Crystal record: Rb2NaNbO4 (I-42m)

Rb2NaNbO4 was built from Rb2KNbO4 (I-42m; itself a constructed crystal) by replacing K by Na.

How was it computed?
We optimised the atoms and lattice with plane-wave PBEsol in GPAW, keeping the symmetry. For comparison we relaxed it with the hybrid HSE06 (VASP), the machine-learned potential SevenNet-0+D3(BJ) and r2SCAN (VASP).

Computing times, on virtual CPUs of a shared Intel Xeon server
Method | k-points | One run
PBEsol (GPAW) | 7×7×7 | 5.4 min on 2 CPUs
r2SCAN (VASP) | 7×7×7 | not given
HSE06 (VASP) | 3×3×3 | not given
SevenNet-0+D3(BJ) | n/a | under 1 s on 1 CPU
One run is the wall time to compute the 8-atom cell from scratch, at fixed geometry with those k-points, plus any analysis of its bands, orbitals and charges, which differs between methods. Semilocal runs correct the energies, forces and stresses of HSE06 (VASP) for a coarse k-mesh, and a single run's time leaves them out.

The HSE06 k-mesh is coarse, which can put its gap about 0.05 eV off.

Where are the atoms?
The crystal is tetragonal (I-42m). Its primitive cell in fractional coordinates:
a, b, c = 7.076, 7.076, 7.076 Å; α, β, γ = 136.54°, 136.54°, 63.15°
O 0.2077 0.6162 0
O 0.3838 0.3838 0.5914
O 0.6162 0.2077 0
O 0.7923 0.7923 0.4086
Na 0 0 0
Rb 0.25 0.75 0.5
Rb 0.75 0.25 0.5
Nb 0.5 0.5 0

Rb has 4 O at 2.71 Å; Na has 4 O at 2.44 Å; Nb has 4 O at 1.85 Å.

What does the calculation predict?
Property | PBEsol | HSE06 | SevenNet-0+D3(BJ) | r2SCAN
Band gap (eV) | 3.25 | 4.70 | n/a | 3.75
Formation energy (eV/atom) | −2.147 | −2.198 | −2.143 | −2.328
Volume per atom (Å³) | 20.69 | 21.24 | 20.84 | 20.87
Bulk modulus (GPa) | 34 | n/a | n/a | n/a
Harmonic-mean electron mass (m_e) | 0.613 | 0.615 | n/a | n/a
Shear modulus (GPa) | 5 | n/a | n/a | n/a
Highest TO phonon at Γ (cm⁻¹) | 781 | n/a | 790 | n/a

In PBEsol the gap is indirect; the valence edge is mainly O p.

What is known of its stability?
At 0 K, PBEsol finds no imaginary vibration at the zone centre, though SevenNet-0+D3(BJ) finds almost no stiffness against one strain.